Relaxed structures from a DFT study of SiI2N(C(CH3)(NCH(CH3)2))(CH(CH3)2) adsorbed on Ni/Si-terminated NiSi(111)

They can include metastable forms and reference structures, such as a clean host or a free molecule. Learned potentials proposed many of the starting structures, and made any amorphous part.

A slab (C8H17I2N2Ni56Si65), relaxed in rev-vdW-DF2 with the first 68 atoms held:
150
Lattice="12.7812 0 0 -2.3901 12.0786 0 0 0 27.5" pbc="T T F"
Si 12.391 1.375 6
Si 5.402 4.395 6
Si 11.195 7.415 6
Si 4.207 10.434 6
Ni 7.761 0.351 6.214
Ni 0.773 3.371 6.214
Ni 6.566 6.391 6.214
Ni -0.422 9.41 6.214
Si 2.795 2.331 6.349
Si 8.588 5.351 6.349
Si 1.6 8.37 6.349
Si 7.393 11.39 6.349
Si 8.068 2.721 6.425
Si 1.08 5.741 6.425
Si 6.873 8.76 6.425
Si -0.115 11.78 6.425
Ni 10.09 1.681 6.56
Ni 3.102 4.701 6.56
Ni 8.895 7.721 6.56
Ni 1.907 10.74 6.56
Si 5.46 0.657 6.774
Si 11.253 3.677 6.774
Si 4.265 6.697 6.774
Si 10.058 9.716 6.774
Ni 4.741 2.824 7.511
Ni 10.534 5.844 7.511
Ni 3.546 8.863 7.511
Ni 9.339 11.883 7.511
Ni 1.213 1.257 7.78
Ni 7.007 4.277 7.78
Ni 0.018 7.296 7.78
Ni 5.811 10.316 7.78
Si 7.483 0.404 8.517
Si 0.494 3.424 8.517
Si 6.288 6.443 8.517
Si -0.701 9.463 8.517
Ni 8.646 2.4 8.731
Ni 1.658 5.42 8.731
Ni 7.451 8.439 8.731
Ni 0.463 11.459 8.731
Si 10.668 1.36 8.866
Si 3.16 1.75 8.942
Si 3.68 4.379 8.866
Si 8.953 4.77 8.942
Si 9.473 7.399 8.866
Si 1.965 7.789 8.942
Si 2.485 10.419 8.866
Si 7.758 10.809 8.942
Ni 5.182 0.71 9.077
Ni 10.975 3.73 9.077
Ni 3.987 6.749 9.077
Ni 9.78 9.769 9.077
Si 6.345 2.706 9.291
Si -0.643 5.725 9.291
Si 5.15 8.745 9.291
Si -1.838 11.765 9.291
Ni -0.167 1.853 10.028
Ni 5.627 4.873 10.028
Ni -1.362 7.892 10.028
Ni 4.432 10.912 10.028
Ni 9.087 0.286 10.296
Ni 2.099 3.305 10.296
Ni 7.892 6.325 10.296
Ni 0.903 9.345 10.296
Si 8.368 2.453 11.033
Si 1.38 5.472 11.033
Si 7.173 8.492 11.033
Si 0.185 11.512 11.033
Ni 3.722 1.429 11.238
Ni 9.517 4.462 11.235
Ni 2.546 7.456 11.238
Ni 8.324 10.497 11.24
Si 5.722 0.348 11.415
Si 11.534 3.393 11.411
Si 4.589 6.411 11.437
Si 10.334 9.426 11.417
Si 11.022 0.789 11.467
Ni 6.032 2.733 11.543
Si 4.024 3.807 11.46
Si 9.82 6.832 11.466
Si 2.831 9.831 11.479
Ni -0.942 5.771 11.576
Ni 4.854 8.775 11.569
Ni -2.138 11.807 11.58
Si 1.437 1.725 11.793
Si 7.223 4.734 11.828
Si 0.252 7.765 11.788
Si 6.038 10.768 11.767
Ni 7.66 0.892 12.529
Ni 0.703 3.901 12.525
Ni -0.503 9.945 12.527
Ni 6.52 6.939 12.669
Ni 9.942 2.351 12.824
Ni 2.958 5.345 12.859
Ni 8.744 8.381 12.864
Ni 1.734 11.377 12.851
Si 3.394 1.347 13.642
Si 9.247 4.421 13.598
Si 2.209 7.397 13.635
Si 7.985 10.439 13.611
Ni 11.472 0.461 13.715
Ni 4.487 3.462 13.682
Ni 10.309 6.493 13.692
Ni 3.285 9.515 13.71
Si 6.377 2.308 13.864
Si -0.532 5.351 13.913
Si 5.198 8.403 13.916
Si -1.767 11.385 13.942
Ni 1.038 1.593 13.985
Si 11.892 2.843 14.034
Si 4.907 5.827 14.017
Ni -0.146 7.633 13.979
Si 10.71 8.873 14.016
Ni 5.624 10.695 13.95
Si 3.672 11.877 14.02
Ni 6.907 4.641 14.128
Si 9.243 0.57 14.171
Si 2.269 3.521 14.249
Si 1.067 9.565 14.251
Si 8.139 6.666 14.378
H 7.102 8.807 15.534
Si 7.58 4.239 16.178
N 8.126 7.173 16.21
C 7.454 8.476 16.524
H 9.354 9.575 16.541
I 8.328 1.667 16.606
H 11.535 5.908 16.575
H 7.895 10.565 16.722
H 10.375 3.63 16.825
N 9.015 5.155 16.92
H 5.535 7.532 16.936
C 8.361 9.611 17.015
C 8.769 6.466 17.146
C 6.198 8.292 17.374
H 5.65 9.247 17.397
C 10.201 4.461 17.527
H -0.437 4.643 17.52
C 11.472 5.313 17.498
I 5.89 4.337 18.107
H 8.485 9.632 18.106
H 9.992 7.83 18.278
H 11.557 5.99 18.359
C 9.185 7.103 18.44
H 6.413 7.997 18.411
C 9.955 3.847 18.911
H 8.335 7.637 18.878
H 8.964 3.383 18.99
H 10.711 3.068 19.09
H 9.511 6.35 19.157
H 10.049 4.585 19.72

A slab (C8H17I2N2Ni56Si65), relaxed in rev-vdW-DF2 with the first 68 atoms held:
150
Lattice="12.7812 0 0 -2.3901 12.0786 0 0 0 27.5" pbc="T T F"
Si 12.391 1.375 6
Si 5.402 4.395 6
Si 11.195 7.415 6
Si 4.207 10.434 6
Ni 7.761 0.351 6.214
Ni 0.773 3.371 6.214
Ni 6.566 6.391 6.214
Ni -0.422 9.41 6.214
Si 2.795 2.331 6.349
Si 8.588 5.351 6.349
Si 1.6 8.37 6.349
Si 7.393 11.39 6.349
Si 8.068 2.721 6.425
Si 1.08 5.741 6.425
Si 6.873 8.76 6.425
Si -0.115 11.78 6.425
Ni 10.09 1.681 6.56
Ni 3.102 4.701 6.56
Ni 8.895 7.721 6.56
Ni 1.907 10.74 6.56
Si 5.46 0.657 6.774
Si 11.253 3.677 6.774
Si 4.265 6.697 6.774
Si 10.058 9.716 6.774
Ni 4.741 2.824 7.511
Ni 10.534 5.844 7.511
Ni 3.546 8.863 7.511
Ni 9.339 11.883 7.511
Ni 1.213 1.257 7.78
Ni 7.007 4.277 7.78
Ni 0.018 7.296 7.78
Ni 5.811 10.316 7.78
Si 7.483 0.404 8.517
Si 0.494 3.424 8.517
Si 6.288 6.443 8.517
Si -0.701 9.463 8.517
Ni 8.646 2.4 8.731
Ni 1.658 5.42 8.731
Ni 7.451 8.439 8.731
Ni 0.463 11.459 8.731
Si 10.668 1.36 8.866
Si 3.16 1.75 8.942
Si 3.68 4.379 8.866
Si 8.953 4.77 8.942
Si 9.473 7.399 8.866
Si 1.965 7.789 8.942
Si 2.485 10.419 8.866
Si 7.758 10.809 8.942
Ni 5.182 0.71 9.077
Ni 10.975 3.73 9.077
Ni 3.987 6.749 9.077
Ni 9.78 9.769 9.077
Si 6.345 2.706 9.291
Si -0.643 5.725 9.291
Si 5.15 8.745 9.291
Si -1.838 11.765 9.291
Ni -0.167 1.853 10.028
Ni 5.627 4.873 10.028
Ni -1.362 7.892 10.028
Ni 4.432 10.912 10.028
Ni 9.087 0.286 10.296
Ni 2.099 3.305 10.296
Ni 7.892 6.325 10.296
Ni 0.903 9.345 10.296
Si 8.368 2.453 11.033
Si 1.38 5.472 11.033
Si 7.173 8.492 11.033
Si 0.185 11.512 11.033
Ni 3.721 1.43 11.237
Ni 9.515 4.463 11.241
Ni 2.545 7.456 11.237
Ni 8.324 10.498 11.239
Si 5.72 0.347 11.413
Si 11.537 3.398 11.408
Si 4.586 6.411 11.435
Si 10.337 9.43 11.412
Si 11.023 0.791 11.465
Ni 6.03 2.731 11.539
Si 4.024 3.807 11.461
Si 9.825 6.829 11.463
Si 2.831 9.83 11.48
Ni -0.935 5.77 11.582
Ni 4.855 8.776 11.57
Ni -2.137 11.81 11.58
Si 1.437 1.728 11.793
Si 7.223 4.732 11.837
Si 0.251 7.765 11.792
Si 6.039 10.767 11.767
Ni 7.66 0.888 12.523
Ni 0.703 3.904 12.532
Ni -0.502 9.945 12.526
Ni 6.516 6.938 12.665
Ni 9.941 2.352 12.821
Ni 8.746 8.383 12.85
Ni 1.733 11.377 12.85
Ni 2.958 5.347 12.861
Si 3.395 1.347 13.64
Si 9.243 4.421 13.612
Si 2.21 7.4 13.633
Si 7.982 10.435 13.608
Ni 11.472 0.459 13.712
Ni 4.49 3.46 13.682
Ni 10.312 6.489 13.684
Ni 3.282 9.518 13.711
Si 6.394 2.32 13.857
Si -0.539 5.347 13.945
Si 5.19 8.402 13.925
Ni 5.622 10.695 13.95
Si -1.765 11.386 13.94
Ni 1.041 1.592 13.983
Si 11.893 2.836 14.016
Si 4.905 5.832 14.017
Ni -0.145 7.629 13.984
Si 10.711 8.871 14.006
Si 3.671 11.881 14.013
Ni 6.908 4.655 14.147
Si 9.243 0.572 14.168
Si 2.274 3.521 14.252
Si 1.065 9.566 14.256
Si 8.136 6.685 14.357
H 6.964 8.77 15.606
N 8.177 7.203 16.131
Si 7.462 4.301 16.241
H 9.201 9.833 16.296
C 7.481 8.474 16.534
I 8.351 1.66 16.555
H 11.073 3.682 16.764
H 7.677 10.584 16.799
C 8.315 9.696 16.934
C 8.917 6.54 17.057
N 8.838 5.212 17.164
H 5.728 7.375 17.221
H 10.244 8.176 17.334
H 11.661 5.102 17.648
C 6.405 8.166 17.573
C 11.059 4.187 17.742
H 5.809 9.072 17.761
C 9.858 7.337 17.919
H 8.629 9.679 17.987
I 5.758 4.163 18.131
H 9.126 3.469 18.189
C 9.623 4.447 18.19
H 10.705 6.73 18.238
H 11.553 3.527 18.47
H 6.845 7.842 18.531
H 9.359 7.728 18.818
C 9.47 4.937 19.637
H 8.442 5.279 19.826
H 10.172 5.728 19.925
H 9.657 4.08 20.3

A slab (C8H17I2N2Ni56Si65), relaxed in rev-vdW-DF2 with the first 68 atoms held:
150
Lattice="12.7812 0 0 -2.3901 12.0786 0 0 0 27.5" pbc="T T F"
Si 12.391 1.375 6
Si 5.402 4.395 6
Si 11.195 7.415 6
Si 4.207 10.434 6
Ni 7.761 0.351 6.214
Ni 0.773 3.371 6.214
Ni 6.566 6.391 6.214
Ni -0.422 9.41 6.214
Si 2.795 2.331 6.349
Si 8.588 5.351 6.349
Si 1.6 8.37 6.349
Si 7.393 11.39 6.349
Si 8.068 2.721 6.425
Si 1.08 5.741 6.425
Si 6.873 8.76 6.425
Si -0.115 11.78 6.425
Ni 10.09 1.681 6.56
Ni 3.102 4.701 6.56
Ni 8.895 7.721 6.56
Ni 1.907 10.74 6.56
Si 5.46 0.657 6.774
Si 11.253 3.677 6.774
Si 4.265 6.697 6.774
Si 10.058 9.716 6.774
Ni 4.741 2.824 7.511
Ni 10.534 5.844 7.511
Ni 3.546 8.863 7.511
Ni 9.339 11.883 7.511
Ni 1.213 1.257 7.78
Ni 7.007 4.277 7.78
Ni 0.018 7.296 7.78
Ni 5.811 10.316 7.78
Si 7.483 0.404 8.517
Si 0.494 3.424 8.517
Si 6.288 6.443 8.517
Si -0.701 9.463 8.517
Ni 8.646 2.4 8.731
Ni 1.658 5.42 8.731
Ni 7.451 8.439 8.731
Ni 0.463 11.459 8.731
Si 10.668 1.36 8.866
Si 3.16 1.75 8.942
Si 3.68 4.379 8.866
Si 8.953 4.77 8.942
Si 9.473 7.399 8.866
Si 1.965 7.789 8.942
Si 2.485 10.419 8.866
Si 7.758 10.809 8.942
Ni 5.182 0.71 9.077
Ni 10.975 3.73 9.077
Ni 3.987 6.749 9.077
Ni 9.78 9.769 9.077
Si 6.345 2.706 9.291
Si -0.643 5.725 9.291
Si 5.15 8.745 9.291
Si -1.838 11.765 9.291
Ni -0.167 1.853 10.028
Ni 5.627 4.873 10.028
Ni -1.362 7.892 10.028
Ni 4.432 10.912 10.028
Ni 9.087 0.286 10.296
Ni 2.099 3.305 10.296
Ni 7.892 6.325 10.296
Ni 0.903 9.345 10.296
Si 8.368 2.453 11.033
Si 1.38 5.472 11.033
Si 7.173 8.492 11.033
Si 0.185 11.512 11.033
Ni 3.722 1.43 11.237
Ni 9.514 4.464 11.243
Ni 2.545 7.456 11.236
Ni 8.324 10.496 11.235
Si 5.721 0.347 11.412
Si 11.536 3.397 11.409
Si 4.586 6.411 11.434
Si 10.337 9.43 11.411
Si 11.022 0.79 11.467
Ni 6.03 2.731 11.538
Si 4.024 3.806 11.462
Si 9.825 6.829 11.462
Si 2.832 9.829 11.48
Ni -0.934 5.77 11.582
Ni 4.856 8.774 11.57
Ni -2.137 11.81 11.58
Si 1.437 1.727 11.793
Si 7.221 4.734 11.839
Si 0.252 7.765 11.792
Si 6.039 10.768 11.768
Ni 7.66 0.889 12.523
Ni 0.703 3.904 12.532
Ni -0.502 9.945 12.526
Ni 6.514 6.939 12.669
Ni 9.94 2.352 12.823
Ni 8.746 8.383 12.849
Ni 1.732 11.376 12.848
Ni 2.957 5.346 12.861
Si 3.397 1.347 13.641
Si 9.239 4.42 13.615
Si 2.212 7.401 13.633
Si 7.986 10.436 13.604
Ni 11.473 0.46 13.715
Ni 4.492 3.459 13.682
Ni 10.312 6.488 13.683
Ni 3.283 9.52 13.712
Si 6.401 2.326 13.855
Si -0.54 5.347 13.945
Si 5.192 8.406 13.926
Si -1.764 11.386 13.94
Ni 1.042 1.593 13.983
Si 11.893 2.836 14.016
Si 4.902 5.833 14.014
Ni -0.145 7.628 13.984
Si 10.712 8.87 14.004
Ni 5.622 10.698 13.952
Si 3.67 11.884 14.011
Ni 6.908 4.66 14.148
Si 9.243 0.568 14.17
Si 2.275 3.52 14.251
Si 1.065 9.565 14.256
Si 8.137 6.687 14.358
H 6.978 8.78 15.602
N 8.179 7.205 16.132
Si 7.446 4.307 16.252
H 9.218 9.831 16.296
C 7.49 8.482 16.531
I 8.3 1.693 16.564
H 11.042 3.659 16.766
H 7.698 10.59 16.8
C 8.331 9.697 16.934
C 8.918 6.54 17.059
N 8.829 5.215 17.174
H 5.725 7.398 17.212
H 10.25 8.174 17.332
H 11.651 5.08 17.632
C 6.409 8.182 17.567
C 11.042 4.171 17.74
H 5.821 9.094 17.755
C 9.866 7.333 17.916
H 8.645 9.676 17.986
I 5.725 4.221 18.133
H 9.105 3.476 18.21
C 9.612 4.448 18.199
H 10.714 6.722 18.227
H 11.537 3.513 18.469
H 6.843 7.852 18.525
H 9.375 7.72 18.82
C 9.478 4.95 19.644
H 8.46 5.315 19.838
H 10.2 5.726 19.924
H 9.651 4.092 20.31

A slab (C8H17I2N2Ni56Si65), relaxed in rev-vdW-DF2 with the first 68 atoms held:
150
Lattice="12.7812 0 0 -2.3901 12.0786 0 0 0 27.5" pbc="T T F"
Si 12.391 1.375 6
Si 5.402 4.395 6
Si 11.195 7.415 6
Si 4.207 10.434 6
Ni 7.761 0.351 6.214
Ni 0.773 3.371 6.214
Ni 6.566 6.391 6.214
Ni -0.422 9.41 6.214
Si 2.795 2.331 6.349
Si 8.588 5.351 6.349
Si 1.6 8.37 6.349
Si 7.393 11.39 6.349
Si 8.068 2.721 6.425
Si 1.08 5.741 6.425
Si 6.873 8.76 6.425
Si -0.115 11.78 6.425
Ni 10.09 1.681 6.56
Ni 3.102 4.701 6.56
Ni 8.895 7.721 6.56
Ni 1.907 10.74 6.56
Si 5.46 0.657 6.774
Si 11.253 3.677 6.774
Si 4.265 6.697 6.774
Si 10.058 9.716 6.774
Ni 4.741 2.824 7.511
Ni 10.534 5.844 7.511
Ni 3.546 8.863 7.511
Ni 9.339 11.883 7.511
Ni 1.213 1.257 7.78
Ni 7.007 4.277 7.78
Ni 0.018 7.296 7.78
Ni 5.811 10.316 7.78
Si 7.483 0.404 8.517
Si 0.494 3.424 8.517
Si 6.288 6.443 8.517
Si -0.701 9.463 8.517
Ni 8.646 2.4 8.731
Ni 1.658 5.42 8.731
Ni 7.451 8.439 8.731
Ni 0.463 11.459 8.731
Si 10.668 1.36 8.866
Si 3.16 1.75 8.942
Si 3.68 4.379 8.866
Si 8.953 4.77 8.942
Si 9.473 7.399 8.866
Si 1.965 7.789 8.942
Si 2.485 10.419 8.866
Si 7.758 10.809 8.942
Ni 5.182 0.71 9.077
Ni 10.975 3.73 9.077
Ni 3.987 6.749 9.077
Ni 9.78 9.769 9.077
Si 6.345 2.706 9.291
Si -0.643 5.725 9.291
Si 5.15 8.745 9.291
Si -1.838 11.765 9.291
Ni -0.167 1.853 10.028
Ni 5.627 4.873 10.028
Ni -1.362 7.892 10.028
Ni 4.432 10.912 10.028
Ni 9.087 0.286 10.296
Ni 2.099 3.305 10.296
Ni 7.892 6.325 10.296
Ni 0.903 9.345 10.296
Si 8.368 2.453 11.033
Si 1.38 5.472 11.033
Si 7.173 8.492 11.033
Si 0.185 11.512 11.033
Ni 2.54 7.476 11.236
Ni 8.329 10.476 11.227
Ni 3.712 1.451 11.262
Ni 9.537 4.456 11.255
Si 5.734 0.381 11.409
Si 11.55 3.399 11.391
Si 4.562 6.413 11.421
Si 10.339 9.407 11.4
Si 11.037 0.756 11.453
Si 4.026 3.814 11.482
Si 9.847 6.793 11.483
Si 2.841 9.854 11.458
Ni 6.045 2.757 11.587
Ni -0.902 5.749 11.583
Ni 4.858 8.782 11.578
Ni -2.125 11.771 11.572
Si 0.247 7.754 11.75
Si 1.421 1.727 11.785
Si 7.248 4.739 11.789
Si 6.043 10.779 11.787
Ni 7.673 0.875 12.527
Ni 6.515 6.912 12.543
Ni -0.514 9.961 12.589
Ni 0.665 3.954 12.658
Ni 9.893 2.255 12.801
Ni 2.946 5.391 12.845
Ni 1.76 11.437 12.834
Ni 8.748 8.311 12.865
Si 3.35 1.42 13.647
Si 2.211 7.432 13.613
Si 7.989 10.372 13.63
Ni 11.474 0.4 13.683
Ni 4.461 3.495 13.726
Si 9.253 4.305 13.657
Ni 10.401 6.366 13.711
Ni 3.327 9.509 13.674
Si 6.402 2.326 13.94
Si 11.822 2.742 13.854
Si 5.255 8.358 13.941
Ni 1.03 1.616 13.963
Ni 6.86 4.595 13.98
Si 4.928 5.849 14.032
Ni -0.171 7.733 13.961
Si 10.643 8.891 13.956
Ni 5.633 10.639 13.975
Si -1.745 11.423 13.965
Si 3.711 11.898 14.032
Si 9.258 0.474 14.238
Si -0.28 5.407 14.21
Si 8.157 6.473 14.216
Si 1.139 9.659 14.179
Si 2.238 3.733 14.329
N 1.673 4.118 15.952
C 0.478 4.976 16.116
Si -0.163 7.609 16.112
H 11.819 3.329 16.299
H 1.859 1.302 16.387
H 4.049 2.493 16.419
C -0.676 4.249 16.835
N 0.715 6.292 16.797
I 1.13 10.096 16.803
H 4.173 4.182 16.943
H 11.22 4.901 16.884
C 2.155 3.331 17.126
C 1.548 1.926 17.243
C 3.683 3.222 17.157
H 0.453 1.931 17.276
H 3.185 7.095 17.368
I 10.576 8.11 17.558
H -0.409 3.964 17.861
H 1.848 3.902 18.012
H 1.918 1.434 18.158
H 4.007 2.874 18.15
H 3.19 5.524 18.206
C 1.244 6.542 18.175
C 2.773 6.537 18.222
H 0.953 7.594 18.356
H 3.114 7.023 19.149
H -0.491 5.833 19.301
C 0.605 5.78 19.342
H 0.908 4.726 19.402
H 0.93 6.259 20.279
